Relaxed structures: Fm-3m NaF(100) on Fm-3m Li2Te(110)

6 cells of NaF(100) on 2 of Li2Te(110), with [011] along [001]; the film is strained by +0.9% and −4.9% in the plane and +0.9% along its normal. The learned potential PET-MAD placed the film on the substrate, for up to three pairs of terminations. DFT then relaxed up to 6 Å on each side of the interface, with the rest of the substrate held and the rest of the film rigid, and the same atoms of each slab alone.

The interface (48 F, 32 Li, 48 Na and 16 Te atoms), relaxed in r2SCAN+rVV10:
144
Lattice="0 6.484 0 -9.1698 0 0 0 0 48" pbc="T T F"
Te -6.869 3.242 6.55
Te -2.284 3.242 6.55
Li -9.161 1.809 6.723
Li -4.576 1.809 6.723
Li -9.163 4.674 6.725
Li -4.578 4.674 6.725
Te -9.167 0 8.811
Te -4.582 0 8.811
Li -6.876 1.647 8.829
Li -2.291 1.647 8.829
Li -6.877 4.837 8.824
Li -2.292 4.837 8.824
Li -4.585 1.621 11.118
Li 0 1.621 11.118
Te -6.877 3.242 11.118
Te -2.292 3.242 11.118
Li -4.585 4.863 11.118
Li 0 4.863 11.118
Te -4.585 0 13.411
Te 0 0 13.411
Li -6.877 1.621 13.411
Li -2.292 1.621 13.411
Li -6.877 4.863 13.411
Li -2.292 4.863 13.411
Li -4.585 1.621 15.703
Li 0 1.621 15.703
Te -6.877 3.242 15.703
Te -2.292 3.242 15.703
Li -4.585 4.863 15.703
Li 0 4.863 15.703
Te -4.585 0 17.996
Te 0 0 17.996
Li -6.877 1.621 17.996
Li -2.292 1.621 17.996
Li -6.877 4.863 17.996
Li -2.292 4.863 17.996
Li -4.565 4.775 20.181
Li -9.152 1.612 20.333
Li -4.574 1.592 20.273
Te -6.866 3.203 20.349
Te -2.272 3.196 20.331
Li -9.155 4.858 20.261
Li -6.908 5.25 22.076
Li -2.217 5.212 22.116
Te -4.553 6.372 22.393
Te -9.149 0.098 22.585
Li -6.556 1.698 23.023
Li -2.507 1.675 22.997
F -6.153 2.074 24.847
F -2.875 2.074 24.828
Na -4.512 3.743 25.131
Na -4.507 0.376 25.365
Na -7.633 0.341 25.482
Na -1.376 0.353 25.479
Na -1.408 3.655 25.548
F -2.945 5.249 25.549
Na -7.598 3.657 25.583
F -6.061 5.251 25.604
F -9.086 2.034 25.717
F -9.093 5.21 25.778
F -4.494 0.443 27.72
F -4.496 3.578 27.716
Na -6.009 5.246 27.816
Na -2.987 5.244 27.767
F -7.527 0.402 27.868
F -1.477 0.402 27.858
Na -9.085 2.002 27.902
Na -6.039 2.013 27.853
Na -2.961 2.016 27.871
F -7.53 3.612 27.898
F -1.471 3.614 27.882
Na -9.087 5.252 27.922
Na -4.489 0.38 30.122
F -6.007 2 30.149
Na -4.49 3.622 30.117
F -6.005 5.244 30.134
F -2.977 5.243 30.133
Na -7.541 0.379 30.159
Na -1.444 0.376 30.155
F -9.078 1.998 30.18
F -2.973 2.001 30.155
Na -7.542 3.622 30.168
Na -1.442 3.625 30.162
F -9.076 5.245 30.185
F -7.541 0.373 32.459
F -4.485 0.373 32.459
F -1.428 0.373 32.459
Na -9.07 1.994 32.459
Na -6.013 1.994 32.459
Na -2.956 1.994 32.459
F -7.541 3.615 32.459
F -4.485 3.615 32.459
F -1.428 3.615 32.459
Na -9.07 5.236 32.459
Na -6.013 5.236 32.459
Na -2.956 5.236 32.459
Na -7.541 0.373 34.751
Na -4.485 0.373 34.751
Na -1.428 0.373 34.751
F -9.07 1.994 34.751
F -6.013 1.994 34.751
F -2.956 1.994 34.751
Na -7.541 3.615 34.751
Na -4.485 3.615 34.751
Na -1.428 3.615 34.751
F -9.07 5.236 34.751
F -6.013 5.236 34.751
F -2.956 5.236 34.751
F -7.541 0.373 37.044
F -4.485 0.373 37.044
F -1.428 0.373 37.044
Na -9.07 1.994 37.044
Na -6.013 1.994 37.044
Na -2.956 1.994 37.044
F -7.541 3.615 37.044
F -4.485 3.615 37.044
F -1.428 3.615 37.044
Na -9.07 5.236 37.044
Na -6.013 5.236 37.044
Na -2.956 5.236 37.044
F -9.062 1.997 39.344
F -6.005 1.997 39.344
F -2.948 1.997 39.344
F -9.062 5.239 39.344
F -6.005 5.239 39.344
F -2.948 5.239 39.344
Na -7.535 0.376 39.352
Na -4.478 0.376 39.352
Na -1.422 0.376 39.352
Na -7.535 3.618 39.352
Na -4.478 3.618 39.352
Na -1.422 3.618 39.352
Na -9.069 1.991 41.639
Na -6.012 1.991 41.639
Na -2.956 1.991 41.639
Na -9.069 5.233 41.639
Na -6.012 5.233 41.639
Na -2.956 5.233 41.639
F -7.54 0.371 41.679
F -4.483 0.371 41.679
F -1.426 0.371 41.679
F -7.54 3.613 41.679
F -4.483 3.613 41.679
F -1.426 3.613 41.679

The strained slab of Fm-3m NaF(100) alone (48 F and 48 Na atoms), relaxed in r2SCAN+rVV10:
96
Lattice="0 6.484 0 -9.1698 0 0 0 0 30.24" pbc="T T F"
Na -7.466 0.178 7.074
Na -4.409 0.179 7.074
Na -1.352 0.178 7.072
F -8.994 1.799 7.057
F -5.937 1.799 7.059
F -2.88 1.8 7.056
Na -7.466 3.42 7.077
Na -4.41 3.42 7.073
Na -1.352 3.421 7.072
F -8.994 5.041 7.057
F -5.938 5.042 7.058
F -2.881 5.042 7.056
F -7.467 0.181 9.374
F -4.41 0.181 9.373
F -1.353 0.181 9.373
Na -8.995 1.802 9.368
Na -5.939 1.801 9.373
Na -2.883 1.802 9.367
F -7.467 3.423 9.374
F -4.41 3.423 9.372
F -1.353 3.423 9.373
Na -8.995 5.044 9.371
Na -5.938 5.044 9.367
Na -2.881 5.043 9.368
Na -7.465 0.181 11.678
Na -4.409 0.181 11.678
Na -1.353 0.182 11.678
F -8.994 1.803 11.678
F -5.937 1.803 11.677
F -2.881 1.803 11.677
Na -7.467 3.424 11.679
Na -4.409 3.424 11.676
Na -1.353 3.423 11.677
F -8.994 5.045 11.678
F -5.937 5.045 11.677
F -2.88 5.044 11.677
F -7.465 0.182 13.981
F -4.409 0.182 13.981
F -1.352 0.182 13.981
Na -8.993 1.803 13.981
Na -5.937 1.803 13.981
Na -2.88 1.803 13.981
F -7.465 3.424 13.981
F -4.409 3.424 13.981
F -1.352 3.424 13.981
Na -8.993 5.045 13.981
Na -5.937 5.045 13.981
Na -2.88 5.045 13.981
Na -7.465 0.182 16.273
Na -4.409 0.182 16.273
Na -1.352 0.182 16.273
F -8.993 1.803 16.273
F -5.937 1.803 16.273
F -2.88 1.803 16.273
Na -7.465 3.424 16.273
Na -4.409 3.424 16.273
Na -1.352 3.424 16.273
F -8.993 5.045 16.273
F -5.937 5.045 16.273
F -2.88 5.045 16.273
F -7.465 0.182 18.566
F -4.409 0.182 18.566
F -1.352 0.182 18.566
Na -8.993 1.803 18.566
Na -5.937 1.803 18.566
Na -2.88 1.803 18.566
F -7.465 3.424 18.566
F -4.409 3.424 18.566
F -1.352 3.424 18.566
Na -8.993 5.045 18.566
Na -5.937 5.045 18.566
Na -2.88 5.045 18.566
Na -7.459 0.185 20.874
Na -4.402 0.185 20.874
Na -1.345 0.185 20.874
F -8.985 1.806 20.867
F -5.929 1.806 20.867
F -2.872 1.806 20.867
Na -7.459 3.427 20.874
Na -4.402 3.427 20.874
Na -1.345 3.427 20.874
F -8.985 5.048 20.867
F -5.929 5.048 20.867
F -2.872 5.048 20.867
F -7.463 0.18 23.201
F -4.407 0.18 23.201
F -1.35 0.18 23.201
Na -8.993 1.8 23.161
Na -5.936 1.8 23.161
Na -2.879 1.8 23.161
F -7.463 3.422 23.201
F -4.407 3.422 23.201
F -1.35 3.422 23.201
Na -8.993 5.042 23.161
Na -5.936 5.042 23.161
Na -2.879 5.042 23.161
